Relaxed surfaces of In7ZnRh2Pd6 (Fd-3m)

Miller indices refer to the conventional cell with roughly a = 12.8 Å. A slab's termination, or an adsorbate's site, needn't be the most stable one. Unless it was free, the lattice is the bulk crystal's, which may come from another functional.

A (110) slab (42 In, 36 Pd, 12 Rh and 6 Zn atoms), relaxed in r2SCAN+rVV10 with the first 32 atoms held:
96
Lattice="9.0848 0 0 0 12.8478 0 0 0 25.7493" pbc="T T F"
Pd 0 1.644 11.712
Pd 4.542 1.568 11.712
In 2.266 0 11.771
In 6.819 0 11.771
In 2.277 3.212 11.771
In 6.808 3.212 11.771
Pd 0 4.818 11.766
Rh 4.542 4.818 11.766
In 2.277 6.424 11.76
In 6.808 6.424 11.76
Pd 0 7.992 11.819
Pd 4.542 8.068 11.819
In 2.266 9.636 11.76
In 6.819 9.636 11.76
Rh 0 11.242 11.766
Pd 4.542 11.242 11.766
In 0 0 14.037
In 4.542 0.008 14.037
Rh 2.271 1.606 14.037
Rh 6.814 1.606 14.037
In 0 3.204 14.037
In 4.542 3.212 14.037
Pd 2.218 4.856 14.037
Pd 6.867 4.856 14.037
Zn 0 6.424 14.037
In 4.542 6.416 14.037
Pd 2.271 8.03 14.037
Pd 6.814 8.03 14.037
In 0 9.644 14.037
Zn 4.542 9.636 14.037
Pd 2.325 11.204 14.037
Pd 6.76 11.204 14.037
In 2.214 0 7.057
In 6.871 0 7.057
In 2.329 3.212 7.057
In 6.756 3.212 7.057
In 2.295 6.406 7.071
In 6.79 6.406 7.071
In 2.248 9.653 7.071
In 6.837 9.653 7.071
Pd 0 7.998 7.323
Pd 4.542 8.062 7.323
Pd 4.542 1.476 7.418
Pd 0 1.736 7.418
Pd 0 4.729 7.418
Rh 4.542 4.822 7.393
Rh 0 11.238 7.393
Pd 4.542 11.331 7.418
In 0 0.005 9.498
Pd 2.271 1.606 9.507
Pd 6.814 1.606 9.507
Zn 0 3.214 9.545
In 4.542 3.207 9.498
Pd 2.229 4.784 9.508
Pd 6.856 4.784 9.508
In 0 6.429 9.495
In 4.542 6.431 9.51
Rh 2.271 8.03 9.539
Rh 6.814 8.03 9.539
In 0 9.628 9.51
In 4.542 9.631 9.495
Pd 2.314 11.276 9.508
Pd 6.771 11.276 9.508
Zn 4.542 12.846 9.545
Pd 0 7.97 16.233
Pd 4.542 8.09 16.233
Pd 0 1.637 16.318
Pd 4.542 1.575 16.318
In 2.297 3.218 16.3
In 6.788 3.218 16.3
Rh 4.542 4.824 16.258
Pd 0 4.856 16.251
In 2.287 6.423 16.319
In 6.798 6.423 16.319
In 2.255 9.637 16.319
In 6.83 9.637 16.319
Rh 0 11.236 16.258
Pd 4.542 11.203 16.251
In 2.245 12.842 16.3
In 6.84 12.842 16.3
Rh 2.271 8.03 18.43
Rh 6.814 8.03 18.43
Pd 2.271 1.606 18.452
Pd 6.814 1.606 18.452
Zn 0 3.233 18.475
Pd 2.227 4.791 18.474
Pd 6.857 4.791 18.474
Pd 2.315 11.269 18.474
Pd 6.77 11.269 18.474
Zn 4.542 12.827 18.475
In 4.542 6.442 18.708
In 0 9.618 18.708
In 0 0.023 18.784
In 4.542 3.189 18.784
In 0 6.431 18.808
In 4.542 9.629 18.808

A (111) slab (28 In, 24 Pd, 8 Rh and 4 Zn atoms), relaxed in r2SCAN+rVV10 with the first 32 atoms held:
64
Lattice="9.0848 0 0 -4.5424 7.8676 0 0 0 30.0372" pbc="T T F"
In 0 2.616 11.745
In 4.542 2.623 11.741
In -2.277 6.56 11.745
In 2.277 6.56 11.745
Rh 2.271 1.311 12.668
Rh 6.814 1.311 12.668
Pd 0 5.245 12.668
Rh 4.542 5.245 12.668
In 0 0 13.595
In 4.542 0.006 13.591
In 2.277 3.931 13.591
In 6.808 3.931 13.591
Pd 0 2.684 14.544
Pd -2.218 6.526 14.544
Pd 2.218 6.526 14.544
Pd 4.542 2.623 14.588
In 2.266 1.308 15.445
In 6.819 1.308 15.445
Zn 0 5.245 15.45
In 4.542 5.252 15.445
Rh 0 0 16.377
Pd 4.542 0 16.377
Pd -2.271 3.934 16.377
Pd 2.271 3.934 16.377
In 0 2.616 17.309
Zn 4.542 2.623 17.304
In -2.277 6.56 17.309
In 2.277 6.56 17.309
Pd 2.325 1.342 18.209
Pd 6.76 1.342 18.209
Pd 0 5.245 18.166
Pd 4.542 5.183 18.209
Pd 0 5.245 7.641
In 4.542 0.06 7.923
In 2.323 3.904 7.923
In 6.762 3.904 7.923
Rh 4.542 2.623 8.992
Pd 0 2.807 9.102
Pd -2.112 6.464 9.102
Pd 2.112 6.464 9.102
In 2.223 1.283 9.684
In 6.862 1.283 9.684
In 4.542 5.301 9.684
Zn 0 5.245 10.1
Pd 0 0 10.691
Pd 4.542 0.035 10.836
Pd 2.302 3.916 10.836
Pd 6.783 3.916 10.836
In -2.246 3.948 19.098
In 2.246 3.948 19.098
In 0 7.839 19.098
In 0 0 19.199
Pd 4.542 2.623 19.856
Rh 0 2.644 20.096
Rh -2.253 6.546 20.096
Rh 2.253 6.546 20.096
In 2.062 1.191 21.197
In 7.022 1.191 21.197
In 0 5.245 21.207
In 4.542 5.486 21.197
Pd 4.542 0.147 21.674
Pd 2.398 3.86 21.674
Pd 6.687 3.86 21.674
Zn 4.542 2.623 22.37

A (331) slab (56 In, 48 Pd, 16 Rh and 8 Zn atoms), relaxed in r2SCAN+rVV10 with the first 48 atoms held:
128
Lattice="9.0848 0 0 4.5424 19.7998 0 0 0 26.5417" pbc="T T F"
Rh 2.271 8.858 11.223
Rh 6.814 8.858 11.223
Rh 4.542 18.758 11.223
Pd 9.085 18.758 11.223
In 4.542 7.295 11.591
In 9.085 7.302 11.589
In 6.808 17.196 11.597
In 11.362 17.196 11.597
Pd 4.542 15.582 11.916
Pd 9.085 15.656 11.899
Pd 2.218 5.695 11.968
Pd 6.867 5.695 11.968
In 4.542 4.176 12.326
Zn 9.085 4.168 12.328
In 6.819 14.07 12.334
In 11.35 14.07 12.334
Pd 2.271 2.605 12.697
Pd 6.814 2.605 12.697
Pd 4.542 12.505 12.697
Rh 9.085 12.505 12.697
Zn 4.542 1.042 13.065
In 9.085 1.034 13.067
In 6.819 10.941 13.06
In 11.35 10.941 13.06
Pd 6.867 19.315 13.425
Pd 11.303 19.315 13.425
Pd 4.542 9.428 13.477
Pd 9.085 9.354 13.494
In 2.277 7.814 13.796
In 6.808 7.814 13.796
In 4.542 17.716 13.802
In 9.085 17.708 13.804
Rh 4.542 6.253 14.17
Pd 9.085 6.253 14.17
Rh 6.814 16.152 14.17
Rh 11.356 16.152 14.17
In 2.277 4.691 14.544
In 6.808 4.691 14.544
In 4.542 14.597 14.537
In 9.085 14.589 14.539
Pd 9.085 3.151 14.847
Pd 4.542 3.077 14.864
Pd 6.76 12.989 14.916
Pd 11.409 12.989 14.916
In 2.266 1.564 15.281
In 6.819 1.564 15.281
Zn 4.542 11.463 15.276
In 9.085 11.471 15.274
Zn 9.085 6.061 7.604
In 9.085 2.901 7.656
Pd 2.127 4.55 7.781
Pd 6.957 4.55 7.781
In 4.542 3.128 7.854
In 6.845 13.018 7.88
In 11.325 13.018 7.88
Pd 4.542 14.342 8.025
Rh 2.297 1.577 8.439
Rh 6.788 1.577 8.439
In 6.87 9.914 8.442
In 11.299 9.914 8.442
In 9.085 19.773 8.399
Pd 4.542 11.492 8.474
Rh 9.085 11.524 8.48
In 4.542 19.788 8.505
Pd 9.085 8.306 9.02
Pd 4.542 8.544 9.075
In 4.542 16.743 9.145
Pd 6.882 18.266 9.106
Pd 11.288 18.266 9.106
In 2.391 6.836 9.205
In 6.694 6.836 9.205
Zn 9.085 16.734 9.433
Pd 6.8 15.193 9.745
Pd 11.369 15.193 9.745
Rh 4.542 5.236 9.753
Pd 9.085 5.156 9.944
In 9.085 13.671 10.007
In 2.3 3.621 10.187
In 6.784 3.621 10.187
Zn 4.542 13.491 10.302
Pd 9.085 2.143 10.549
Pd 6.832 12.006 10.538
Pd 11.337 12.006 10.538
Pd 4.542 2.008 10.618
In 2.253 0.507 10.858
In 6.832 0.507 10.858
In 4.542 10.443 10.901
In 9.085 10.399 10.882
Pd 4.542 0.037 15.555
Rh 9.085 0.06 15.625
Pd 6.818 9.911 15.628
Pd 11.351 9.911 15.628
Zn 9.085 8.329 15.936
In 6.769 18.245 15.937
In 11.401 18.245 15.937
In 4.542 8.354 15.976
Pd 2.259 6.808 16.332
Pd 6.826 6.808 16.332
Pd 9.085 16.679 16.327
Pd 4.542 16.606 16.45
In 9.085 5.225 16.648
In 4.542 5.118 16.808
In 6.745 15.048 16.901
In 11.424 15.048 16.901
Pd 4.542 13.331 16.966
Rh 2.259 3.6 17.079
Rh 6.826 3.6 17.079
Rh 9.085 13.532 17.084
Pd 2.304 0.476 17.747
Pd 6.78 0.476 17.747
In 4.542 2.125 17.744
In 9.085 2.067 17.715
Pd 9.085 10.242 17.692
Pd 4.542 10.458 17.674
In 6.88 11.98 17.681
In 11.289 11.98 17.681
Zn 9.085 18.884 18.1
Pd 9.085 7.388 18.311
Rh 4.542 7.283 18.368
In 2.324 8.883 18.397
In 6.761 8.883 18.397
Pd 7.003 17.378 18.367
Pd 11.167 17.378 18.367
In 4.542 18.704 18.386
In 9.085 15.612 18.903
In 2.345 5.721 18.979
In 6.74 5.721 18.979
Pd 9.085 4.419 19.059

A (211) slab (56 In, 48 Pd, 16 Rh and 8 Zn atoms), relaxed in r2SCAN+rVV10:
128
Lattice="9.0848 0 0 0 22.253 0 0 0 24.8918" pbc="T T F"
In 2.284 5.505 7.291
In 2.316 10.983 7.268
In 2.323 16.543 7.291
In 2.282 22.138 7.289
Pd 2.227 2.736 7.625
Pd 2.363 19.357 7.647
Rh 2.279 8.284 7.671
Pd 2.42 13.771 7.679
In 8.944 1.701 8.34
In 9.041 12.88 8.335
In 9.025 18.361 8.344
In 4.61 1.764 8.418
In 4.604 7.29 8.445
In 9.003 7.33 8.354
Pd 0.09 21.174 8.608
Pd 0.077 4.587 8.732
Pd 4.45 10.156 8.711
Zn 4.578 12.834 8.652
Rh 0.159 15.633 8.692
Pd 4.466 15.691 8.71
Zn 4.546 18.439 8.658
Pd 4.441 21.211 8.696
Rh 4.371 4.555 8.768
Pd 0.081 10.166 8.752
In 6.766 3.583 9.476
In 6.84 14.691 9.466
In 6.8 20.25 9.485
In 6.806 9.144 9.563
Rh 6.792 0.746 9.732
Pd 6.858 6.305 9.741
Pd 6.846 11.875 9.726
Pd 6.785 17.437 9.683
Rh 2.274 0.948 10.005
Pd 2.223 12.044 10.049
Pd 2.313 17.653 9.997
In 2.228 3.717 10.08
Pd 2.182 6.475 10.06
In 2.252 9.27 10.072
In 2.275 14.854 10.084
In 2.247 20.432 10.05
Pd 8.983 2.72 11.047
Pd 9.025 8.176 11.102
Pd 9.041 13.7 11.089
Pd 4.617 13.848 11.11
In 0 16.631 11.148
Rh 9.028 19.379 11.081
In 9.071 22.209 11.12
In 4.559 0.014 11.178
Pd 4.558 2.789 11.241
Zn 9.044 5.494 11.166
In 4.55 5.573 11.214
Rh 4.567 8.323 11.18
Zn 9.077 11.042 11.17
In 4.57 11.099 11.216
In 4.601 16.671 11.209
Pd 4.571 19.463 11.217
Pd 6.837 4.456 12.245
In 6.813 1.717 12.313
In 6.782 7.289 12.348
Pd 6.898 10.025 12.261
In 6.812 12.832 12.338
Rh 6.868 15.544 12.288
In 6.84 18.392 12.311
Pd 6.8 21.116 12.276
In 2.24 1.983 12.544
Pd 2.295 4.816 12.646
In 2.27 7.555 12.579
Pd 2.257 10.409 12.616
In 2.298 13.133 12.581
Rh 2.326 15.981 12.604
In 2.269 18.693 12.554
Pd 2.356 21.5 12.631
Rh 0.025 0.95 13.712
In 0.007 3.699 13.678
Zn 4.501 3.778 13.726
Pd 0.015 6.483 13.651
In 0.016 9.258 13.714
Pd 0.029 12.062 13.675
In 0.058 14.855 13.682
In 4.542 14.894 13.744
In 0.028 20.426 13.675
Zn 4.534 20.483 13.721
Pd 4.483 1.096 13.79
Pd 4.441 6.552 13.845
In 4.529 9.316 13.771
Rh 4.486 12.147 13.811
Pd 0.074 17.677 13.781
Pd 4.499 17.825 13.803
In 6.794 0.002 14.82
Pd 6.725 2.797 14.831
In 6.77 5.555 14.812
In 6.789 11.093 14.841
In 6.817 16.671 14.808
Pd 6.765 19.481 14.843
Rh 6.817 8.324 14.887
Pd 6.855 13.872 14.894
Pd 2.316 2.967 15.151
Rh 2.249 8.526 15.16
Pd 2.243 14.089 15.209
Pd 2.304 19.65 15.166
In 2.263 0.128 15.329
In 2.223 5.689 15.416
In 2.258 11.275 15.407
In 2.298 16.834 15.425
Rh 8.913 4.717 16.124
Pd 4.623 21.359 16.139
Pd 4.619 4.685 16.16
Pd 8.983 10.314 16.196
Zn 0.004 13.086 16.234
Pd 9.009 15.834 16.182
Rh 4.701 15.892 16.199
Zn 0.035 18.692 16.24
Pd 8.992 21.369 16.181
Pd 4.633 10.351 16.283
In 0.061 1.983 16.447
In 4.461 1.942 16.538
In 0.067 7.508 16.474
In 4.482 13.164 16.548
In 4.402 7.571 16.551
In 4.499 18.645 16.557
Rh 6.821 0.988 17.221
Pd 6.906 12.168 17.245
Pd 6.962 17.754 17.213
Pd 6.769 6.536 17.267
In 6.827 3.767 17.601
In 6.824 9.387 17.603
In 6.865 14.982 17.6
In 6.858 20.542 17.623

A (110) slab (28 In, 24 Pd, 8 Rh and 4 Zn atoms), relaxed in RPBE with the first 32 atoms held:
64
Lattice="9.3132 0 0 0 13.1709 0 0 0 21.3879" pbc="T T F"
In 0 0.024 5.688
In 4.657 3.269 5.688
In 0 6.606 5.663
In 4.657 9.858 5.663
In 4.657 6.618 5.787
In 0 9.846 5.787
Pd 2.328 1.646 6.039
Pd 6.985 1.646 6.039
Zn 0 3.318 5.989
Pd 2.284 4.918 6.025
Pd 7.029 4.918 6.025
Pd 2.373 11.546 6.025
Pd 6.941 11.546 6.025
Zn 4.657 13.146 5.989
Rh 2.328 8.232 6.09
Rh 6.985 8.232 6.09
Pd 4.657 1.602 8.185
Pd 0 1.691 8.185
Pd 0 4.939 8.248
Rh 4.657 4.939 8.248
In 2.338 6.585 8.239
In 6.976 6.585 8.239
In 2.319 9.878 8.239
In 6.994 9.878 8.239
Rh 0 11.525 8.248
Pd 4.657 11.525 8.248
In 2.319 0 8.258
In 6.994 0 8.258
In 2.338 3.293 8.258
In 6.976 3.293 8.258
Pd 0 8.187 8.311
Pd 4.657 8.276 8.311
In 0 0.004 10.542
Rh 2.328 1.646 10.482
Rh 6.985 1.646 10.482
In 4.657 3.289 10.542
Pd 2.273 4.972 10.519
Pd 7.04 4.972 10.519
Zn 0 6.581 10.522
Pd 2.328 8.232 10.539
Pd 6.985 8.232 10.539
Zn 4.657 9.883 10.522
Pd 2.383 11.491 10.519
Pd 6.93 11.491 10.519
In 4.657 0.009 10.581
In 0 3.283 10.581
In 4.657 6.581 10.551
In 0 9.883 10.551
Rh 4.657 4.941 12.697
Pd 0 5.036 12.698
Pd 0 8.105 12.687
Pd 4.657 8.359 12.687
Pd 4.657 11.428 12.698
Rh 0 11.523 12.697
Pd 4.657 1.618 12.795
Pd 0 1.675 12.795
In 2.361 3.312 13.04
In 6.952 3.312 13.04
In 2.296 13.152 13.04
In 7.018 13.152 13.04
In 2.385 6.576 13.055
In 6.928 6.576 13.055
In 2.271 9.888 13.055
In 7.042 9.888 13.055

A (110) slab with H added as an adsorbate (1 H, 28 In, 24 Pd, 8 Rh and 4 Zn atoms), relaxed in RPBE with the first 32 atoms held:
65
Lattice="9.3132 0 0 0 13.1709 0 0 0 21.3879" pbc="T T F"
In 2.366 3.314 5.816
In 6.947 3.314 5.816
In 2.381 6.576 5.797
In 6.932 6.576 5.797
In 2.276 9.887 5.797
In 7.038 9.887 5.797
In 2.291 13.15 5.816
In 7.022 13.15 5.816
Pd 4.657 1.6 6.073
Pd 0 1.693 6.073
Rh 4.657 4.947 6.155
Pd 0 5.017 6.16
Pd 0 8.114 6.161
Pd 4.657 8.35 6.161
Pd 4.657 11.447 6.16
Rh 0 11.517 6.155
In 0 0 8.311
In 4.657 0.013 8.311
Rh 2.328 1.646 8.311
Rh 6.985 1.646 8.311
In 0 3.28 8.311
In 4.657 3.293 8.311
Pd 2.265 4.984 8.311
Pd 7.048 4.984 8.311
Zn 0 6.585 8.311
In 4.657 6.572 8.311
Pd 2.328 8.232 8.311
Pd 6.985 8.232 8.311
In 0 9.891 8.311
Zn 4.657 9.878 8.311
Pd 2.391 11.48 8.311
Pd 6.922 11.48 8.311
Pd 9.277 8.16 10.516
Pd 4.693 8.304 10.516
In 7.029 0 10.612
Pd 4.654 1.602 10.605
Pd 0.003 1.691 10.605
In 2.372 3.3 10.617
In 6.94 3.293 10.612
Rh 4.657 4.956 10.565
Pd 9.311 4.977 10.553
In 2.343 6.59 10.638
In 6.964 6.567 10.647
In 2.313 9.873 10.638
In 7.006 9.897 10.647
Rh 0 11.507 10.565
Pd 4.659 11.486 10.553
In 2.285 13.164 10.617
Pd 2.328 1.646 12.824
Pd 6.985 1.646 12.83
Zn 0.011 3.303 12.85
Pd 7.046 4.878 12.847
Rh 2.328 8.232 12.78
Pd 6.924 11.586 12.847
Zn 4.646 13.161 12.85
Pd 2.289 4.915 12.852
Rh 6.985 8.232 12.879
Pd 2.368 11.549 12.852
In 4.653 6.618 13.071
In 0.004 9.845 13.071
In 0 0.043 13.194
In 4.657 3.25 13.194
In 0.008 6.611 13.188
In 4.649 9.852 13.188
H 6.985 8.232 14.471

A (110) slab with H added as an adsorbate (1 H, 28 In, 24 Pd, 8 Rh and 4 Zn atoms), relaxed in RPBE with the first 32 atoms held:
65
Lattice="9.3132 0 0 0 13.1709 0 0 0 21.3879" pbc="T T F"
In 0 0.024 5.688
In 4.657 3.269 5.688
In 0 6.606 5.663
In 4.657 9.858 5.663
In 4.657 6.618 5.787
In 0 9.846 5.787
Pd 2.328 1.646 6.039
Pd 6.985 1.646 6.039
Zn 0 3.318 5.989
Pd 2.284 4.918 6.025
Pd 7.029 4.918 6.025
Pd 2.373 11.546 6.025
Pd 6.941 11.546 6.025
Zn 4.657 13.146 5.989
Rh 2.328 8.232 6.09
Rh 6.985 8.232 6.09
Pd 4.657 1.602 8.185
Pd 0 1.691 8.185
Pd 0 4.939 8.248
Rh 4.657 4.939 8.248
In 2.338 6.585 8.239
In 6.976 6.585 8.239
In 2.319 9.878 8.239
In 6.994 9.878 8.239
Rh 0 11.525 8.248
Pd 4.657 11.525 8.248
In 2.319 0 8.258
In 6.994 0 8.258
In 2.338 3.293 8.258
In 6.976 3.293 8.258
Pd 0 8.187 8.311
Pd 4.657 8.276 8.311
In 0 0.031 10.548
Rh 2.328 1.648 10.498
Rh 6.985 1.648 10.498
In 4.657 3.287 10.541
Pd 2.281 4.969 10.515
Pd 7.032 4.968 10.515
Zn 0 6.563 10.518
Zn 4.657 9.887 10.519
Pd 2.336 11.501 10.524
Pd 6.977 11.501 10.524
In 4.657 0.003 10.57
In 0 3.296 10.566
In 4.656 6.583 10.556
Pd 2.327 8.227 10.552
Pd 6.985 8.228 10.551
In 0 9.858 10.557
Rh 4.656 4.93 12.703
Pd 9.312 5.005 12.719
Pd 9.312 8.056 12.673
Pd 4.656 8.368 12.693
Pd 4.656 11.434 12.691
Pd 4.656 1.618 12.797
Pd 0 1.731 12.794
Rh 0 11.527 12.802
In 2.268 9.89 13.043
In 7.044 9.891 13.043
In 2.302 13.155 13.023
In 7.01 13.156 13.023
In 2.365 3.327 13.067
In 6.947 3.326 13.067
In 2.393 6.563 13.057
In 6.919 6.563 13.057
H 0.003 11.491 14.392

A (110) slab with H added as an adsorbate (1 H, 28 In, 24 Pd, 8 Rh and 4 Zn atoms), relaxed in RPBE with the first 32 atoms held:
65
Lattice="9.3132 0 0 0 13.1709 0 0 0 21.3879" pbc="T T F"
In 2.366 3.314 5.816
In 6.947 3.314 5.816
In 2.381 6.576 5.797
In 6.932 6.576 5.797
In 2.276 9.887 5.797
In 7.038 9.887 5.797
In 2.291 13.15 5.816
In 7.022 13.15 5.816
Pd 4.657 1.6 6.073
Pd 0 1.693 6.073
Rh 4.657 4.947 6.155
Pd 0 5.017 6.16
Pd 0 8.114 6.161
Pd 4.657 8.35 6.161
Pd 4.657 11.447 6.16
Rh 0 11.517 6.155
In 0 0 8.311
In 4.657 0.013 8.311
Rh 2.328 1.646 8.311
Rh 6.985 1.646 8.311
In 0 3.28 8.311
In 4.657 3.293 8.311
Pd 2.265 4.984 8.311
Pd 7.048 4.984 8.311
Zn 0 6.585 8.311
In 4.657 6.572 8.311
Pd 2.328 8.232 8.311
Pd 6.985 8.232 8.311
In 0 9.891 8.311
Zn 4.657 9.878 8.311
Pd 2.391 11.48 8.311
Pd 6.922 11.48 8.311
Pd 9.31 4.989 10.534
Pd 9.311 8.163 10.502
Pd 4.633 8.307 10.509
Pd 4.659 11.479 10.538
Pd 4.652 1.598 10.601
Pd 0.001 1.673 10.637
In 2.361 3.273 10.643
In 6.937 3.305 10.61
Rh 4.635 4.954 10.557
In 6.955 6.589 10.639
In 7 9.865 10.634
Rh 0.001 11.528 10.585
In 2.29 13.16 10.591
In 7.006 13.161 10.606
In 2.336 6.591 10.651
In 2.3 9.904 10.666
Pd 6.916 1.664 12.818
Zn 9.273 3.325 12.833
Pd 2.256 4.893 12.848
Pd 7.011 4.919 12.842
Rh 6.971 8.223 12.79
Rh 2.317 8.26 12.795
Pd 6.898 11.514 12.841
Zn 4.724 13.136 12.836
Pd 2.255 1.538 12.9
Pd 2.299 11.652 12.937
In 4.635 6.617 13.071
In 9.287 9.836 13.086
In 9.175 0.024 13.152
In 4.61 3.261 13.174
In 9.298 6.602 13.187
In 4.625 9.86 13.188
H 2.909 0.008 13.704

A (110) slab (28 In, 24 Pd, 8 Rh and 4 Zn atoms), relaxed in RPBE with the first 32 atoms held:
64
Lattice="9.3132 0 0 0 13.1709 0 0 0 21.3879" pbc="T T F"
In 2.366 3.314 5.816
In 6.947 3.314 5.816
In 2.381 6.576 5.797
In 6.932 6.576 5.797
In 2.276 9.887 5.797
In 7.038 9.887 5.797
In 2.291 13.15 5.816
In 7.022 13.15 5.816
Pd 4.657 1.6 6.073
Pd 0 1.693 6.073
Rh 4.657 4.947 6.155
Pd 0 5.017 6.16
Pd 0 8.114 6.161
Pd 4.657 8.35 6.161
Pd 4.657 11.447 6.16
Rh 0 11.517 6.155
In 0 0 8.311
In 4.657 0.013 8.311
Rh 2.328 1.646 8.311
Rh 6.985 1.646 8.311
In 0 3.28 8.311
In 4.657 3.293 8.311
Pd 2.265 4.984 8.311
Pd 7.048 4.984 8.311
Zn 0 6.585 8.311
In 4.657 6.572 8.311
Pd 2.328 8.232 8.311
Pd 6.985 8.232 8.311
In 0 9.891 8.311
Zn 4.657 9.878 8.311
Pd 2.391 11.48 8.311
Pd 6.922 11.48 8.311
Pd 0 4.981 10.543
Pd 9.312 8.157 10.506
Pd 4.658 8.306 10.506
Pd 4.656 11.483 10.543
Pd 4.656 1.601 10.607
Pd 0 1.692 10.607
In 2.372 3.298 10.616
In 6.941 3.297 10.614
Rh 4.657 4.952 10.556
In 2.349 6.588 10.643
In 6.965 6.586 10.643
In 2.308 9.876 10.643
In 7.005 9.878 10.643
Rh 0 11.511 10.556
In 2.285 13.165 10.616
In 7.029 13.166 10.614
Pd 2.328 1.646 12.823
Pd 6.985 1.646 12.824
Zn 9.311 3.318 12.844
Pd 2.283 4.909 12.847
Pd 7.034 4.905 12.846
Rh 2.328 8.232 12.789
Rh 6.985 8.232 12.787
Pd 2.374 11.555 12.847
Pd 6.935 11.559 12.846
Zn 4.658 13.146 12.844
In 4.657 6.617 13.078
In -0.001 9.847 13.078
In -0.001 0.035 13.192
In 4.657 3.257 13.192
In 0 6.607 13.194
In 4.656 9.857 13.194
